Relaxed surfaces of CaNdNi4P4 (P4/mmm)

Miller indices refer to the conventional cell with roughly a = 3.9 Å, c = 9.5 Å. A slab's termination, or an adsorbate's site, needn't be the most stable one. Unless it was free, the lattice is the bulk crystal's, which may come from another functional.

A (103) slab with O added as an adsorbate (Ca8Nd8Ni32OP32), relaxed in r2SCAN with the first 40 atoms held:
81
Lattice="7.824 0 0 0 15.0554 0 0 0 24.1566" pbc="T T F"
Ni 1.956 1.351 6.89
Ni 5.868 1.351 6.89
P 0 6.685 6.91
P 3.912 6.685 6.91
Ni 0 8.899 6.932
Ni 3.912 8.899 6.932
P 1.956 14.193 6.858
P 5.868 14.193 6.858
Nd 1.956 4.505 7.132
Nd 5.868 4.505 7.132
Ca 0 12.015 7.054
Ca 3.912 12.015 7.054
P 0 2.25 7.217
P 3.912 2.25 7.217
P 1.956 9.768 7.362
P 5.868 9.768 7.362
Ni 0 14.988 7.58
Ni 3.912 14.988 7.58
Ni 1.956 7.492 7.657
Ni 5.868 7.492 7.657
Ni 1.956 13.384 8.972
Ni 5.868 13.384 8.972
Ni 0 5.953 9.058
Ni 3.912 5.953 9.058
P 0 3.712 9.315
P 3.912 3.712 9.315
P 1.956 11.183 9.257
P 5.868 11.183 9.257
Nd 1.956 1.391 9.624
Nd 5.868 1.391 9.624
Ca 0 8.927 9.635
Ca 3.912 8.927 9.635
P 0 14.16 9.758
P 3.912 14.16 9.758
P 1.956 6.673 9.867
P 5.868 6.673 9.867
Ni 1.956 4.398 10.226
Ni 5.868 4.398 10.226
Ni 0 11.888 10.174
Ni 3.912 11.888 10.174
Ni 1.956 10.455 11.413
Ni 5.868 10.462 11.427
Ni 3.916 2.986 11.492
Ni 7.82 2.986 11.492
P 1.956 8.187 11.771
P 5.868 8.19 11.78
P 3.926 0.71 11.88
P 7.81 0.71 11.88
Ca 3.915 5.935 12.02
Ca 7.821 5.935 12.02
Nd 1.956 13.446 12.012
Nd 5.868 13.467 12.032
P 0.002 11.145 12.33
P 3.91 11.145 12.33
P 1.956 3.673 12.418
P 5.868 3.678 12.419
Ni 0.001 8.913 12.597
Ni 3.911 8.913 12.597
Ni 1.956 1.435 12.682
Ni 5.868 1.485 12.725
Ni 1.956 7.4 13.976
Ni 5.868 7.39 13.993
Ni 0.01 14.96 14.046
Ni 3.902 14.96 14.046
P 1.956 5.144 14.262
P 5.868 5.112 14.295
Nd 1.956 10.387 14.519
Nd 5.868 10.391 14.523
P 0 12.655 14.464
P 3.912 12.655 14.464
P 1.956 0.654 14.749
Ni -0.001 5.992 14.719
Ni 3.913 5.992 14.719
P 0 8.204 14.742
P 3.912 8.204 14.742
P 5.868 0.719 14.834
Ca 0.066 2.874 14.751
Ca 3.846 2.874 14.751
Ni 1.956 13.553 14.813
Ni 5.868 13.561 14.766
O 1.956 1.893 15.752
